Relaxed point defects in Y3AgN (Cmcm)

Each is one defect in a periodic cell, named by the atoms that it adds and removes. Nearby atoms may have rearranged, and its site needn't be the most stable one. Unless it was free, the lattice is the bulk crystal's, which may come from another functional.

One N vacancy (Ag10N9Y30, net moment 12.8 μB), relaxed in r2SCAN:
49
Lattice="0 0 9.5722 -8.9268 -6.4224 0 17.8537 0 0" pbc="T T T"
N 3.604 0 0
N 7.155 0 0
N 10.699 0 0
N 14.25 0 0
Y -1.893 -1.621 0.544
Y 1.893 -1.621 0.544
Y 5.382 -1.563 0.533
Y 8.927 -1.569 0.536
Y 12.472 -1.563 0.533
Ag 0 -3.193 2.345
Y -5.362 -5.72 2.396
Y -1.775 -5.707 2.398
Y 1.775 -5.707 2.398
Y 5.362 -5.72 2.396
Ag -3.608 -3.24 2.4
Ag 3.608 -3.24 2.4
Ag 7.127 -3.226 2.404
Ag 10.727 -3.226 2.404
Y 8.927 -5.666 2.51
Y -1.81 -1.574 4.236
Y 1.81 -1.574 4.236
Y 5.365 -1.565 4.255
Y 8.927 -1.573 4.254
Y 12.488 -1.565 4.255
N 0 0 4.786
N 3.59 0 4.786
N 7.145 0 4.786
N 10.709 0 4.786
N 14.263 0 4.786
Y -3.561 -4.858 5.318
Y 3.561 -4.858 5.318
Y 0 -4.85 5.319
Y 7.116 -4.848 5.336
Y 10.737 -4.848 5.336
Y 0 -0.757 7.062
Ag -1.8 -3.196 7.168
Ag 1.8 -3.196 7.168
Ag 5.319 -3.183 7.172
Ag 8.927 -3.229 7.227
Ag 12.535 -3.183 7.172
Y 3.565 -0.702 7.176
Y 7.152 -0.715 7.175
Y 10.702 -0.715 7.175
Y 14.288 -0.702 7.176
Y -3.545 -4.86 9.039
Y 0 -4.853 9.037
Y 3.545 -4.86 9.039
Y 7.034 -4.801 9.028
Y 10.82 -4.801 9.028
